Relaxed surfaces of CsGdHgTe3 (Cmcm)

Miller indices refer to the conventional cell with roughly a = 4.6 Å, b = 17.2 Å, c = 11.9 Å. A slab's termination, or an adsorbate's site, needn't be the most stable one. Unless it was free, the lattice is the bulk crystal's, which may come from another functional.

A (100) slab (10 Cs, 10 Gd, 10 Hg and 30 Te atoms), relaxed in r2SCAN+rVV10 with the first 12 atoms held:
60
Lattice="11.8102 0 0 0 16.7084 0 0 0 25.4049" pbc="T T F"
Gd 0 0 12.702
Gd 5.905 0 12.702
Te 2.953 1.082 12.702
Cs 8.858 4.179 12.702
Te 0.524 6.234 12.702
Te 5.381 6.234 12.702
Hg 2.953 7.608 12.702
Hg 8.858 9.101 12.702
Te 6.429 10.474 12.702
Te 11.287 10.474 12.702
Cs 2.953 12.53 12.702
Te 8.858 15.627 12.702
Cs 8.856 6.456 6.768
Cs 2.955 10.253 6.768
Te 2.953 0.657 7.841
Te 8.858 16.051 7.841
Te 0.46 6.164 8.22
Te 5.445 6.164 8.217
Te 6.365 10.545 8.217
Te 11.351 10.545 8.22
Hg 2.953 7.078 8.529
Hg 8.857 9.63 8.529
Gd 0 0 8.566
Gd 5.905 0 8.566
Hg 8.858 0.699 10.363
Cs 2.953 4.034 10.377
Te 8.857 7.3 10.411
Gd 0 8.354 10.391
Gd 5.905 8.354 10.388
Te 2.953 9.408 10.411
Cs 8.857 12.674 10.377
Hg 2.952 16.01 10.363
Te 6.442 2.151 10.494
Te 11.273 2.151 10.494
Te 0.537 14.557 10.494
Te 5.368 14.557 10.494
Te 6.442 2.151 14.911
Te 11.273 2.151 14.911
Te 0.537 14.557 14.911
Te 5.368 14.557 14.911
Hg 8.858 0.699 15.042
Cs 2.953 4.034 15.028
Te 8.857 7.3 14.994
Gd 0 8.354 15.014
Gd 5.905 8.354 15.017
Te 2.953 9.408 14.994
Cs 8.857 12.674 15.028
Hg 2.952 16.01 15.042
Gd 0 0 16.839
Gd 5.905 0 16.839
Hg 2.953 7.078 16.876
Hg 8.857 9.63 16.876
Te 0.46 6.164 17.185
Te 5.445 6.164 17.188
Te 6.365 10.545 17.188
Te 11.351 10.545 17.185
Te 2.953 0.657 17.564
Te 8.858 16.051 17.564
Cs 8.856 6.456 18.637
Cs 2.955 10.253 18.637

A (100) slab (16 Cs, 16 Gd, 16 Hg and 48 Te atoms), relaxed in r2SCAN+rVV10 with the first 24 atoms held:
96
Lattice="11.8102 0 0 0 16.7084 0 0 0 32.1736" pbc="T T F"
Hg 8.858 0.746 14.959
Te 6.429 2.12 14.959
Te 11.287 2.12 14.959
Cs 2.953 4.176 14.959
Te 8.858 7.272 14.959
Gd 0 8.354 14.959
Gd 5.905 8.354 14.959
Te 2.953 9.436 14.959
Cs 8.858 12.533 14.959
Te 0.524 14.588 14.959
Te 5.381 14.588 14.959
Hg 2.953 15.962 14.959
Gd 0 0 17.215
Gd 5.905 0 17.215
Te 2.953 1.082 17.215
Cs 8.858 4.179 17.215
Te 0.524 6.234 17.215
Te 5.381 6.234 17.215
Hg 2.953 7.608 17.215
Hg 8.858 9.101 17.215
Te 6.429 10.474 17.215
Te 11.287 10.474 17.215
Cs 2.953 12.53 17.215
Te 8.858 15.627 17.215
Cs 8.858 6.347 6.812
Cs 2.952 10.361 6.812
Te 2.952 0.623 7.828
Te 8.858 16.085 7.828
Te 0.457 6.153 8.254
Te 5.449 6.153 8.254
Te 6.361 10.556 8.254
Te 11.353 10.556 8.254
Hg 2.953 7.054 8.529
Hg 8.857 9.654 8.529
Gd 0 0 8.603
Gd 5.905 0 8.603
Cs 2.953 3.917 10.306
Cs 8.858 12.791 10.306
Hg 8.858 0.743 10.358
Te 8.857 7.325 10.409
Gd 0 8.354 10.378
Gd 5.905 8.354 10.378
Te 2.953 9.383 10.409
Hg 2.953 15.965 10.358
Te 6.43 2.157 10.514
Te 11.285 2.157 10.514
Te 0.525 14.551 10.514
Te 5.38 14.551 10.514
Cs 8.858 4.278 12.637
Cs 2.952 12.43 12.637
Te 2.953 1.041 12.679
Te 0.524 6.232 12.733
Te 5.381 6.232 12.733
Hg 2.953 7.571 12.685
Hg 8.857 9.138 12.685
Te 6.429 10.477 12.733
Te 11.286 10.477 12.733
Te 8.858 15.668 12.679
Gd 0 0 12.814
Gd 5.905 0 12.814
Te 6.429 2.122 19.441
Te 11.286 2.122 19.441
Gd 0 8.354 19.36
Gd 5.905 8.354 19.36
Te 0.524 14.586 19.441
Te 5.381 14.586 19.441
Hg 8.857 0.784 19.489
Cs 2.952 4.076 19.537
Te 8.858 7.314 19.495
Te 2.953 9.395 19.495
Cs 8.858 12.633 19.537
Hg 2.953 15.925 19.489
Te 0.525 6.197 21.66
Te 5.38 6.197 21.66
Te 6.43 10.511 21.66
Te 11.285 10.511 21.66
Gd 0 0 21.795
Gd 5.905 0 21.796
Te 2.953 1.029 21.765
Hg 2.953 7.611 21.815
Hg 8.858 9.097 21.815
Te 8.857 15.68 21.765
Cs 8.858 4.437 21.868
Cs 2.953 12.271 21.868
Hg 8.857 1.3 23.644
Gd 0 8.354 23.57
Gd 5.905 8.354 23.571
Hg 2.953 15.408 23.644
Te 6.361 2.202 23.92
Te 11.353 2.202 23.919
Te 0.457 14.507 23.919
Te 5.449 14.507 23.92
Te 8.858 7.731 24.346
Te 2.952 8.977 24.346
Cs 2.952 2.007 25.362
Cs 8.858 14.701 25.362
